Relaxed structures from a DFT study of Sn on Ru's site at the coherent twin boundary on (10-12) in Ru (P63/mmc)

They can include metastable forms and reference structures, such as a clean host or a free molecule. Learned potentials proposed many of the starting structures, and made any amorphous part.

A guest at one site (Ru263Sn), relaxed in r2SCAN:
264
Lattice="8.1128 -6.3332 0 8.1128 6.3332 0 0 0 34.8499" pbc="T T T"
Ru 2.705 -0.4 0.45
Ru 5.409 -0.398 0.453
Ru 8.114 -0.397 0.453
Ru 10.816 -0.397 0.453
Ru 13.521 -0.398 0.453
Ru 8.112 5.934 0.45
Ru 8.114 -4.15 0.968
Ru 10.816 -4.15 0.968
Ru 5.408 -4.146 0.97
Ru 5.409 2.187 0.97
Ru 8.113 2.186 0.972
Ru 10.817 2.186 0.972
Ru 4.054 -2.14 2.009
Ru 6.761 -2.139 2.005
Ru 9.465 -2.134 2.017
Ru 12.169 -2.139 2.005
Ru 6.763 4.194 2.009
Ru 9.465 4.194 2.009
Ru 4.054 0.452 2.547
Ru 6.761 0.458 2.548
Ru 12.169 0.458 2.548
Ru 14.876 0.452 2.547
Ru 1.352 0.461 2.555
Ru 9.465 0.456 2.559
Ru 5.407 -3.861 3.601
Ru 8.115 -3.861 3.607
Ru 10.815 -3.861 3.607
Ru 5.41 2.472 3.601
Ru 8.111 2.473 3.605
Ru 10.819 2.473 3.605
Ru 2.706 -1.27 4.099
Ru 5.409 -1.268 4.095
Ru 8.11 -1.276 4.09
Ru 10.82 -1.276 4.09
Ru 13.521 -1.268 4.095
Ru 8.111 5.063 4.099
Ru 1.352 0.719 5.179
Ru 4.056 0.718 5.18
Ru 6.764 0.722 5.177
Ru 9.465 0.707 5.199
Ru 12.166 0.722 5.177
Ru 14.874 0.718 5.18
Ru 4.056 -3.033 5.713
Ru 6.757 -3.043 5.695
Ru 9.465 -3.029 5.729
Ru 12.173 -3.043 5.695
Ru 6.761 3.3 5.713
Ru 9.465 3.298 5.711
Ru 8.073 -1.054 6.648
Ru 10.857 -1.054 6.648
Ru 2.7 -1.032 6.687
Ru 5.401 -1.044 6.669
Ru 13.529 -1.044 6.669
Ru 8.117 5.301 6.687
Ru 8.112 -4.661 7.318
Ru 2.705 1.672 7.318
Ru 5.402 1.71 7.329
Ru 8.081 1.739 7.296
Ru 10.849 1.739 7.296
Ru 13.528 1.71 7.329
Ru 9.465 -2.842 8.64
Ru 4.067 -2.731 8.64
Ru 6.782 -2.742 8.64
Ru 12.148 -2.742 8.64
Ru 1.352 -0.162 8.64
Ru 4.078 -0.158 8.64
Ru 6.661 -0.15 8.64
Ru 12.269 -0.15 8.64
Ru 14.852 -0.158 8.64
Sn 9.465 -0.117 8.64
Ru 6.75 3.602 8.64
Ru 9.465 3.604 8.64
Ru 8.112 -4.661 9.961
Ru 2.705 1.672 9.961
Ru 5.402 1.71 9.95
Ru 8.081 1.739 9.984
Ru 10.849 1.739 9.984
Ru 13.528 1.71 9.95
Ru 8.073 -1.054 10.631
Ru 10.857 -1.054 10.631
Ru 2.7 -1.032 10.592
Ru 5.401 -1.044 10.61
Ru 13.529 -1.044 10.61
Ru 8.117 5.301 10.592
Ru 4.056 -3.033 11.566
Ru 6.757 -3.043 11.584
Ru 9.465 -3.029 11.551
Ru 12.173 -3.043 11.584
Ru 6.761 3.3 11.566
Ru 9.465 3.298 11.568
Ru 1.352 0.719 12.1
Ru 4.056 0.718 12.099
Ru 6.764 0.722 12.102
Ru 9.465 0.707 12.08
Ru 12.166 0.722 12.102
Ru 14.874 0.718 12.099
Ru 2.706 -1.27 13.18
Ru 5.409 -1.268 13.184
Ru 8.11 -1.276 13.189
Ru 10.82 -1.276 13.189
Ru 13.521 -1.268 13.184
Ru 8.111 5.063 13.18
Ru 5.407 -3.861 13.678
Ru 8.115 -3.861 13.672
Ru 10.815 -3.861 13.672
Ru 5.41 2.472 13.678
Ru 8.111 2.473 13.674
Ru 10.819 2.473 13.674
Ru 1.352 0.461 14.724
Ru 4.054 0.452 14.733
Ru 6.761 0.458 14.732
Ru 9.465 0.456 14.72
Ru 12.169 0.458 14.732
Ru 14.876 0.452 14.733
Ru 4.054 -2.14 15.27
Ru 6.761 -2.139 15.275
Ru 9.465 -2.134 15.263
Ru 12.169 -2.139 15.275
Ru 6.763 4.194 15.27
Ru 9.465 4.194 15.271
Ru 8.114 -4.15 16.311
Ru 10.816 -4.15 16.311
Ru 5.408 -4.146 16.309
Ru 5.409 2.187 16.309
Ru 8.113 2.186 16.307
Ru 10.817 2.186 16.307
Ru 2.705 -0.4 16.829
Ru 5.409 -0.398 16.826
Ru 8.114 -0.397 16.826
Ru 10.816 -0.397 16.826
Ru 13.521 -0.398 16.826
Ru 8.112 5.934 16.829
Ru 4.056 -2.419 17.893
Ru 6.761 -2.416 17.893
Ru 9.465 -2.419 17.889
Ru 12.169 -2.416 17.893
Ru 6.761 3.915 17.893
Ru 9.465 3.919 17.89
Ru 6.761 -5.002 18.411
Ru 9.465 -5.003 18.411
Ru 4.056 1.332 18.411
Ru 6.762 1.332 18.41
Ru 9.465 1.333 18.411
Ru 12.168 1.332 18.41
Ru 2.704 -0.677 19.449
Ru 5.409 -0.677 19.448
Ru 8.113 -0.677 19.448
Ru 10.817 -0.677 19.448
Ru 13.521 -0.677 19.448
Ru 8.113 5.656 19.449
Ru 5.408 -3.271 19.989
Ru 8.113 -3.27 19.989
Ru 10.817 -3.27 19.989
Ru 5.409 3.063 19.989
Ru 8.113 3.063 19.987
Ru 10.817 3.063 19.987
Ru 1.352 1.044 21.046
Ru 4.057 1.046 21.045
Ru 6.761 1.044 21.045
Ru 9.465 1.044 21.046
Ru 12.169 1.044 21.045
Ru 14.873 1.046 21.045
Ru 4.056 -1.545 21.539
Ru 6.761 -1.544 21.538
Ru 9.465 -1.545 21.538
Ru 12.169 -1.544 21.538
Ru 6.761 4.789 21.539
Ru 9.465 4.789 21.538
Ru 5.409 -3.534 22.618
Ru 8.113 -3.535 22.617
Ru 10.817 -3.535 22.617
Ru 5.409 2.799 22.618
Ru 8.112 2.798 22.617
Ru 10.818 2.798 22.617
Ru 8.112 -6.116 23.149
Ru 2.705 0.217 23.149
Ru 5.408 0.217 23.148
Ru 8.113 0.217 23.148
Ru 10.817 0.217 23.148
Ru 13.522 0.217 23.148
Ru 4.057 -1.78 24.116
Ru 6.761 -1.78 24.116
Ru 9.465 -1.779 24.115
Ru 12.169 -1.78 24.116
Ru 6.76 4.554 24.116
Ru 9.465 4.553 24.116
Ru 6.761 -4.509 24.756
Ru 9.465 -4.51 24.756
Ru 4.056 1.824 24.756
Ru 6.761 1.822 24.757
Ru 9.465 1.825 24.755
Ru 12.169 1.822 24.757
Ru 5.408 -2.658 26.065
Ru 8.114 -2.658 26.065
Ru 10.816 -2.658 26.065
Ru 2.704 -0.069 26.065
Ru 5.408 -0.069 26.065
Ru 8.113 -0.068 26.065
Ru 10.817 -0.068 26.065
Ru 13.522 -0.069 26.065
Ru 5.409 3.675 26.065
Ru 8.112 3.675 26.065
Ru 10.818 3.675 26.065
Ru 8.113 6.265 26.065
Ru 6.761 -4.509 27.373
Ru 9.465 -4.51 27.373
Ru 4.056 1.824 27.373
Ru 6.761 1.822 27.372
Ru 9.465 1.825 27.374
Ru 12.169 1.822 27.372
Ru 4.057 -1.78 28.013
Ru 6.761 -1.78 28.013
Ru 9.465 -1.779 28.014
Ru 12.169 -1.78 28.013
Ru 6.76 4.554 28.013
Ru 9.465 4.553 28.013
Ru 8.112 -6.116 28.981
Ru 2.705 0.217 28.981
Ru 5.408 0.217 28.981
Ru 8.113 0.217 28.981
Ru 10.817 0.217 28.981
Ru 13.522 0.217 28.981
Ru 5.409 -3.534 29.512
Ru 8.113 -3.535 29.512
Ru 10.817 -3.535 29.512
Ru 5.409 2.799 29.512
Ru 8.112 2.798 29.512
Ru 10.818 2.798 29.512
Ru 4.056 -1.545 30.59
Ru 6.761 -1.544 30.591
Ru 9.465 -1.545 30.591
Ru 12.169 -1.544 30.591
Ru 6.761 4.789 30.59
Ru 9.465 4.789 30.591
Ru 1.352 1.044 31.083
Ru 4.057 1.046 31.085
Ru 6.761 1.044 31.084
Ru 9.465 1.044 31.083
Ru 12.169 1.044 31.084
Ru 14.873 1.046 31.085
Ru 5.408 -3.271 32.141
Ru 8.113 -3.27 32.14
Ru 10.817 -3.27 32.14
Ru 5.409 3.063 32.141
Ru 8.113 3.063 32.142
Ru 10.817 3.063 32.142
Ru 2.704 -0.677 32.68
Ru 5.409 -0.677 32.681
Ru 8.113 -0.677 32.681
Ru 10.817 -0.677 32.681
Ru 13.521 -0.677 32.681
Ru 8.113 5.656 32.68
Ru 6.761 -5.002 33.718
Ru 9.465 -5.003 33.718
Ru 4.056 1.332 33.718
Ru 6.762 1.332 33.719
Ru 9.465 1.333 33.718
Ru 12.168 1.332 33.719
Ru 4.056 -2.419 34.236
Ru 6.761 -2.416 34.236
Ru 9.465 -2.419 34.24
Ru 12.169 -2.416 34.236
Ru 6.761 3.915 34.236
Ru 9.465 3.919 34.24

A guest at one site (Ru263Sn), relaxed in r2SCAN:
264
Lattice="8.1128 -6.3332 0 8.1128 6.3332 0 0 0 34.8499" pbc="T T T"
Ru 2.705 -0.402 0.445
Ru 5.408 -0.396 0.45
Ru 13.522 -0.396 0.45
Ru 8.112 5.931 0.445
Ru 8.111 -0.396 0.451
Ru 10.819 -0.396 0.451
Ru 5.409 -4.145 0.969
Ru 8.112 -4.149 0.961
Ru 10.818 -4.149 0.961
Ru 5.408 2.188 0.969
Ru 8.113 2.184 0.965
Ru 10.817 2.184 0.965
Ru 4.056 -2.139 2.004
Ru 6.76 -2.135 2.002
Ru 9.465 -2.141 2.001
Ru 12.17 -2.135 2.002
Ru 6.761 4.194 2.004
Ru 9.465 4.199 2.01
Ru 1.352 0.457 2.543
Ru 6.758 0.458 2.547
Ru 9.465 0.458 2.547
Ru 12.172 0.458 2.547
Ru 4.058 0.458 2.55
Ru 14.872 0.458 2.55
Ru 5.409 -3.86 3.603
Ru 8.108 -3.863 3.585
Ru 10.822 -3.863 3.585
Ru 5.408 2.473 3.603
Ru 8.112 2.475 3.602
Ru 10.818 2.475 3.602
Ru 2.707 -1.271 4.096
Ru 5.411 -1.272 4.099
Ru 8.11 -1.27 4.088
Ru 10.82 -1.27 4.088
Ru 13.519 -1.272 4.099
Ru 8.11 5.062 4.096
Ru 1.352 0.731 5.172
Ru 4.066 0.722 5.167
Ru 6.767 0.717 5.181
Ru 9.465 0.723 5.177
Ru 12.163 0.717 5.181
Ru 14.864 0.722 5.167
Ru 4.059 -3.034 5.709
Ru 6.768 -3.031 5.706
Ru 9.465 -3.031 5.652
Ru 12.162 -3.031 5.706
Ru 6.758 3.299 5.709
Ru 9.465 3.309 5.71
Ru 2.703 -1.044 6.682
Ru 5.415 -1.042 6.685
Ru 8.093 -1.001 6.659
Ru 10.837 -1.001 6.659
Ru 13.515 -1.042 6.685
Ru 8.114 5.289 6.682
Ru 8.079 -4.734 7.237
Ru 2.738 1.6 7.237
Ru 5.397 1.7 7.325
Ru 8.118 1.711 7.327
Ru 10.812 1.711 7.327
Ru 13.533 1.7 7.325
Ru 4.069 -2.754 8.64
Sn 9.465 -2.78 8.64
Ru 6.727 -2.714 8.64
Ru 12.202 -2.714 8.64
Ru 1.352 -0.16 8.64
Ru 4.058 -0.173 8.64
Ru 14.872 -0.173 8.64
Ru 6.761 -0.13 8.64
Ru 9.465 -0.133 8.64
Ru 12.169 -0.13 8.64
Ru 6.748 3.579 8.64
Ru 9.465 3.599 8.64
Ru 8.079 -4.734 10.043
Ru 2.738 1.6 10.043
Ru 5.397 1.7 9.954
Ru 8.118 1.711 9.953
Ru 10.812 1.711 9.953
Ru 13.533 1.7 9.954
Ru 2.703 -1.044 10.597
Ru 5.415 -1.042 10.594
Ru 8.093 -1.001 10.62
Ru 10.837 -1.001 10.62
Ru 13.515 -1.042 10.594
Ru 8.114 5.289 10.597
Ru 4.059 -3.034 11.57
Ru 6.768 -3.031 11.573
Ru 9.465 -3.031 11.627
Ru 12.162 -3.031 11.573
Ru 6.758 3.299 11.57
Ru 9.465 3.309 11.569
Ru 1.352 0.731 12.108
Ru 4.066 0.722 12.113
Ru 6.767 0.717 12.098
Ru 9.465 0.723 12.102
Ru 12.163 0.717 12.098
Ru 14.864 0.722 12.113
Ru 2.707 -1.271 13.183
Ru 5.411 -1.272 13.18
Ru 8.11 -1.27 13.192
Ru 10.82 -1.27 13.192
Ru 13.519 -1.272 13.18
Ru 8.11 5.062 13.183
Ru 5.409 -3.86 13.677
Ru 8.108 -3.863 13.694
Ru 10.822 -3.863 13.694
Ru 5.408 2.473 13.677
Ru 8.112 2.475 13.678
Ru 10.818 2.475 13.678
Ru 1.352 0.457 14.736
Ru 4.058 0.458 14.729
Ru 6.758 0.458 14.732
Ru 9.465 0.458 14.732
Ru 12.172 0.458 14.732
Ru 14.872 0.458 14.729
Ru 4.056 -2.139 15.275
Ru 6.76 -2.135 15.277
Ru 9.465 -2.141 15.278
Ru 12.17 -2.135 15.277
Ru 6.761 4.194 15.275
Ru 9.465 4.199 15.269
Ru 5.409 -4.145 16.31
Ru 8.112 -4.149 16.318
Ru 10.818 -4.149 16.318
Ru 5.408 2.188 16.31
Ru 8.113 2.184 16.314
Ru 10.817 2.184 16.314
Ru 2.705 -0.402 16.835
Ru 5.408 -0.396 16.83
Ru 8.111 -0.396 16.828
Ru 10.819 -0.396 16.828
Ru 13.522 -0.396 16.83
Ru 8.112 5.931 16.835
Ru 4.057 -2.416 17.894
Ru 6.76 -2.417 17.898
Ru 9.465 -2.417 17.896
Ru 12.169 -2.417 17.898
Ru 6.76 3.918 17.894
Ru 9.465 3.917 17.895
Ru 6.76 -5 18.415
Ru 9.465 -5.003 18.417
Ru 4.057 1.333 18.415
Ru 6.76 1.333 18.413
Ru 9.465 1.336 18.411
Ru 12.169 1.333 18.413
Ru 2.705 -0.677 19.453
Ru 5.408 -0.677 19.452
Ru 8.113 -0.677 19.452
Ru 10.817 -0.677 19.452
Ru 13.522 -0.677 19.452
Ru 8.112 5.656 19.453
Ru 5.409 -3.27 19.992
Ru 8.113 -3.271 19.992
Ru 10.817 -3.271 19.992
Ru 5.408 3.063 19.992
Ru 8.113 3.063 19.99
Ru 10.817 3.063 19.99
Ru 1.352 1.046 21.048
Ru 4.056 1.045 21.048
Ru 6.761 1.046 21.046
Ru 9.465 1.045 21.047
Ru 12.169 1.046 21.046
Ru 14.873 1.045 21.048
Ru 4.057 -1.544 21.541
Ru 6.761 -1.544 21.541
Ru 9.465 -1.544 21.542
Ru 12.169 -1.544 21.541
Ru 6.76 4.789 21.541
Ru 9.465 4.789 21.541
Ru 5.408 -3.534 22.619
Ru 8.113 -3.534 22.619
Ru 10.817 -3.534 22.619
Ru 5.409 2.799 22.619
Ru 8.112 2.799 22.619
Ru 10.818 2.799 22.619
Ru 8.113 -6.116 23.15
Ru 2.704 0.218 23.15
Ru 5.409 0.218 23.15
Ru 8.113 0.217 23.15
Ru 10.817 0.217 23.15
Ru 13.521 0.218 23.15
Ru 4.056 -1.779 24.117
Ru 6.761 -1.778 24.117
Ru 9.465 -1.779 24.118
Ru 12.169 -1.778 24.117
Ru 6.761 4.554 24.117
Ru 9.465 4.554 24.117
Ru 6.761 -4.51 24.757
Ru 9.465 -4.509 24.756
Ru 4.056 1.823 24.757
Ru 6.761 1.825 24.756
Ru 9.465 1.824 24.757
Ru 12.169 1.825 24.756
Ru 5.409 -2.658 26.065
Ru 8.112 -2.658 26.065
Ru 10.818 -2.658 26.065
Ru 2.704 -0.069 26.065
Ru 5.409 -0.069 26.065
Ru 8.113 -0.069 26.065
Ru 10.817 -0.069 26.065
Ru 13.521 -0.069 26.065
Ru 5.408 3.675 26.065
Ru 8.113 3.676 26.065
Ru 10.817 3.676 26.065
Ru 8.113 6.264 26.065
Ru 6.761 -4.51 27.372
Ru 9.465 -4.509 27.373
Ru 4.056 1.823 27.372
Ru 6.761 1.825 27.373
Ru 9.465 1.824 27.372
Ru 12.169 1.825 27.373
Ru 4.056 -1.779 28.012
Ru 6.761 -1.778 28.012
Ru 9.465 -1.779 28.011
Ru 12.169 -1.778 28.012
Ru 6.761 4.554 28.012
Ru 9.465 4.554 28.012
Ru 8.113 -6.116 28.979
Ru 2.704 0.218 28.979
Ru 5.409 0.218 28.979
Ru 8.113 0.217 28.979
Ru 10.817 0.217 28.979
Ru 13.521 0.218 28.979
Ru 5.408 -3.534 29.51
Ru 8.113 -3.534 29.51
Ru 10.817 -3.534 29.51
Ru 5.409 2.799 29.51
Ru 8.112 2.799 29.511
Ru 10.818 2.799 29.511
Ru 4.057 -1.544 30.588
Ru 6.761 -1.544 30.588
Ru 9.465 -1.544 30.587
Ru 12.169 -1.544 30.588
Ru 6.76 4.789 30.588
Ru 9.465 4.789 30.588
Ru 1.352 1.046 31.082
Ru 4.056 1.045 31.081
Ru 6.761 1.046 31.083
Ru 9.465 1.045 31.082
Ru 12.169 1.046 31.083
Ru 14.873 1.045 31.081
Ru 5.409 -3.27 32.137
Ru 8.113 -3.271 32.137
Ru 10.817 -3.271 32.137
Ru 5.408 3.063 32.137
Ru 8.113 3.063 32.139
Ru 10.817 3.063 32.139
Ru 2.705 -0.677 32.677
Ru 5.408 -0.677 32.677
Ru 8.113 -0.677 32.677
Ru 10.817 -0.677 32.677
Ru 13.522 -0.677 32.677
Ru 8.112 5.656 32.677
Ru 6.76 -5 33.714
Ru 9.465 -5.003 33.713
Ru 4.057 1.333 33.714
Ru 6.76 1.333 33.716
Ru 9.465 1.336 33.719
Ru 12.169 1.333 33.716
Ru 4.057 -2.416 34.235
Ru 6.76 -2.417 34.231
Ru 9.465 -2.417 34.233
Ru 12.169 -2.417 34.231
Ru 6.76 3.918 34.235
Ru 9.465 3.917 34.235

A guest at one site (Ru263Sn), relaxed in r2SCAN:
264
Lattice="8.1128 -6.3332 0 8.1128 6.3332 0 0 0 34.8499" pbc="T T T"
Ru 2.706 -0.409 0.445
Ru 13.52 -0.409 0.445
Ru 5.408 -0.407 0.452
Ru 8.113 -0.406 0.451
Ru 10.818 -0.407 0.452
Ru 8.113 5.928 0.452
Ru 5.409 -4.155 0.962
Ru 8.113 -4.156 0.966
Ru 10.817 -4.155 0.962
Ru 5.41 2.175 0.967
Ru 8.113 2.181 0.974
Ru 10.816 2.175 0.967
Ru 4.058 -2.148 1.999
Ru 6.761 -2.147 2.007
Ru 9.465 -2.147 2.007
Ru 12.167 -2.148 1.999
Ru 6.761 4.186 2.004
Ru 9.465 4.186 2.004
Ru 1.352 0.444 2.536
Ru 4.06 0.449 2.548
Ru 6.757 0.446 2.544
Ru 9.469 0.446 2.544
Ru 12.166 0.449 2.548
Ru 14.873 0.444 2.536
Ru 5.403 -3.876 3.587
Ru 8.113 -3.874 3.589
Ru 10.823 -3.876 3.587
Ru 5.41 2.466 3.61
Ru 8.113 2.458 3.603
Ru 10.816 2.466 3.61
Ru 2.71 -1.287 4.088
Ru 5.409 -1.286 4.112
Ru 8.113 -1.281 4.109
Ru 10.817 -1.286 4.112
Ru 13.515 -1.287 4.088
Ru 8.113 5.046 4.109
Ru 1.368 0.675 5.141
Ru 14.858 0.675 5.141
Ru 4.059 0.708 5.178
Ru 6.762 0.707 5.187
Ru 9.463 0.707 5.187
Ru 12.167 0.708 5.178
Ru 6.728 -3.002 5.648
Ru 9.498 -3.002 5.648
Ru 4.063 -3.034 5.708
Ru 12.163 -3.034 5.708
Ru 6.761 3.283 5.699
Ru 9.464 3.283 5.699
Ru 2.707 -1.04 6.671
Ru 5.415 -1.034 6.705
Ru 8.113 -1.044 6.692
Ru 10.811 -1.034 6.705
Ru 13.519 -1.04 6.671
Ru 8.113 5.244 6.683
Sn 8.113 -4.555 7.33
Ru 2.773 1.701 7.336
Ru 5.392 1.7 7.331
Ru 8.113 1.714 7.342
Ru 10.834 1.7 7.331
Ru 13.452 1.701 7.336
Ru 1.395 -0.163 8.644
Ru 4.035 -0.165 8.643
Ru 12.191 -0.165 8.643
Ru 14.831 -0.163 8.644
Ru 6.782 -0.118 8.642
Ru 9.443 -0.118 8.642
Ru 4.043 -2.755 8.652
Ru 12.182 -2.755 8.652
Ru 6.762 3.578 8.656
Ru 9.464 3.578 8.656
Ru 6.715 -2.651 8.781
Ru 9.511 -2.651 8.781
Ru 2.708 1.694 9.966
Ru 5.406 1.691 9.966
Ru 8.113 1.711 9.961
Ru 10.819 1.691 9.966
Ru 13.517 1.694 9.966
Ru 8.113 -4.701 10.058
Ru 2.705 -1.027 10.609
Ru 5.422 -1.017 10.594
Ru 8.113 -1.031 10.594
Ru 10.804 -1.017 10.594
Ru 13.521 -1.027 10.609
Ru 8.113 5.321 10.583
Ru 4.059 -3.02 11.569
Ru 6.757 -3.02 11.568
Ru 9.469 -3.02 11.568
Ru 12.167 -3.02 11.569
Ru 6.761 3.315 11.564
Ru 9.465 3.315 11.564
Ru 1.36 0.723 12.123
Ru 4.052 0.733 12.101
Ru 6.757 0.736 12.109
Ru 9.469 0.736 12.109
Ru 12.174 0.733 12.101
Ru 14.866 0.723 12.123
Ru 2.706 -1.261 13.179
Ru 5.407 -1.259 13.175
Ru 8.113 -1.262 13.172
Ru 10.819 -1.259 13.175
Ru 13.52 -1.261 13.179
Ru 8.113 5.064 13.181
Ru 8.113 -3.853 13.678
Ru 5.408 -3.848 13.677
Ru 10.818 -3.848 13.677
Ru 5.41 2.479 13.672
Ru 8.113 2.488 13.667
Ru 10.816 2.479 13.672
Ru 1.353 0.461 14.736
Ru 4.057 0.46 14.732
Ru 6.761 0.462 14.731
Ru 9.465 0.462 14.731
Ru 12.168 0.46 14.732
Ru 14.873 0.461 14.736
Ru 4.057 -2.131 15.27
Ru 6.76 -2.132 15.269
Ru 9.465 -2.132 15.269
Ru 12.169 -2.131 15.27
Ru 6.761 4.2 15.273
Ru 9.464 4.2 15.273
Ru 5.409 -4.14 16.309
Ru 8.113 -4.14 16.308
Ru 10.817 -4.14 16.309
Ru 5.408 2.194 16.305
Ru 8.113 2.189 16.311
Ru 10.817 2.194 16.305
Ru 2.704 -0.391 16.827
Ru 5.409 -0.392 16.826
Ru 8.113 -0.388 16.823
Ru 10.817 -0.392 16.826
Ru 13.521 -0.391 16.827
Ru 8.113 5.939 16.829
Ru 4.056 -2.413 17.893
Ru 6.761 -2.412 17.891
Ru 9.465 -2.412 17.891
Ru 12.17 -2.413 17.893
Ru 6.76 3.921 17.892
Ru 9.465 3.921 17.892
Ru 6.761 -4.997 18.411
Ru 9.465 -4.997 18.411
Ru 4.057 1.336 18.411
Ru 6.76 1.335 18.411
Ru 9.466 1.335 18.411
Ru 12.168 1.336 18.411
Ru 2.704 -0.673 19.449
Ru 5.409 -0.673 19.446
Ru 8.113 -0.673 19.448
Ru 10.817 -0.673 19.446
Ru 13.521 -0.673 19.449
Ru 8.113 5.661 19.448
Ru 5.409 -3.267 19.988
Ru 8.113 -3.266 19.986
Ru 10.817 -3.267 19.988
Ru 5.408 3.067 19.987
Ru 8.113 3.066 19.988
Ru 10.818 3.067 19.987
Ru 1.352 1.047 21.044
Ru 4.056 1.048 21.044
Ru 6.76 1.048 21.044
Ru 9.465 1.048 21.044
Ru 12.169 1.048 21.044
Ru 14.874 1.047 21.044
Ru 4.057 -1.542 21.538
Ru 6.761 -1.543 21.538
Ru 9.465 -1.543 21.538
Ru 12.169 -1.542 21.538
Ru 6.761 4.791 21.538
Ru 9.465 4.791 21.538
Ru 5.408 -3.532 22.615
Ru 8.113 -3.532 22.616
Ru 10.817 -3.532 22.615
Ru 5.408 2.801 22.616
Ru 8.113 2.801 22.615
Ru 10.817 2.801 22.616
Ru 8.113 -6.114 23.145
Ru 2.704 0.219 23.147
Ru 5.409 0.219 23.145
Ru 8.113 0.218 23.147
Ru 10.817 0.219 23.145
Ru 13.522 0.219 23.147
Ru 4.056 -1.778 24.115
Ru 6.761 -1.779 24.114
Ru 9.465 -1.779 24.114
Ru 12.169 -1.778 24.115
Ru 6.761 4.555 24.115
Ru 9.465 4.555 24.115
Ru 6.761 -4.511 24.755
Ru 9.465 -4.511 24.755
Ru 4.056 1.822 24.755
Ru 6.761 1.822 24.754
Ru 9.465 1.822 24.754
Ru 12.169 1.822 24.755
Ru 5.409 -2.66 26.061
Ru 8.113 -2.659 26.061
Ru 10.817 -2.66 26.061
Ru 2.704 -0.071 26.061
Ru 5.408 -0.071 26.064
Ru 8.113 -0.07 26.061
Ru 10.817 -0.071 26.064
Ru 13.521 -0.071 26.061
Ru 5.409 3.673 26.062
Ru 8.113 3.673 26.062
Ru 10.817 3.673 26.062
Ru 8.113 6.262 26.065
Ru 6.76 -4.511 27.371
Ru 9.465 -4.511 27.371
Ru 4.056 1.821 27.371
Ru 6.761 1.821 27.371
Ru 9.465 1.821 27.371
Ru 12.17 1.821 27.371
Ru 4.056 -1.784 28.01
Ru 6.761 -1.785 28.011
Ru 9.465 -1.785 28.011
Ru 12.169 -1.784 28.01
Ru 6.761 4.549 28.01
Ru 9.465 4.549 28.01
Ru 8.113 -6.121 28.977
Ru 2.704 0.213 28.979
Ru 5.409 0.212 28.976
Ru 8.113 0.213 28.979
Ru 10.817 0.212 28.976
Ru 13.521 0.213 28.979
Ru 5.409 -3.54 29.509
Ru 8.113 -3.54 29.508
Ru 10.817 -3.54 29.509
Ru 5.408 2.794 29.509
Ru 8.113 2.793 29.508
Ru 10.817 2.794 29.509
Ru 4.057 -1.55 30.587
Ru 6.761 -1.551 30.588
Ru 9.464 -1.551 30.588
Ru 12.169 -1.55 30.587
Ru 6.761 4.783 30.586
Ru 9.465 4.783 30.586
Ru 1.353 1.038 31.081
Ru 4.057 1.039 31.081
Ru 6.76 1.038 31.081
Ru 9.465 1.038 31.081
Ru 12.169 1.039 31.081
Ru 14.873 1.038 31.081
Ru 5.409 -3.276 32.139
Ru 8.113 -3.276 32.137
Ru 10.817 -3.276 32.139
Ru 5.408 3.057 32.137
Ru 8.113 3.056 32.138
Ru 10.817 3.057 32.137
Ru 2.703 -0.683 32.676
Ru 5.409 -0.685 32.678
Ru 8.113 -0.679 32.68
Ru 10.816 -0.685 32.678
Ru 13.522 -0.683 32.676
Ru 8.113 5.649 32.677
Ru 6.762 -5.01 33.713
Ru 9.464 -5.01 33.713
Ru 4.057 1.324 33.714
Ru 6.761 1.323 33.713
Ru 9.465 1.323 33.713
Ru 12.169 1.324 33.714
Ru 4.056 -2.426 34.231
Ru 6.76 -2.425 34.234
Ru 9.466 -2.425 34.234
Ru 12.169 -2.426 34.231
Ru 6.761 3.906 34.231
Ru 9.465 3.906 34.231
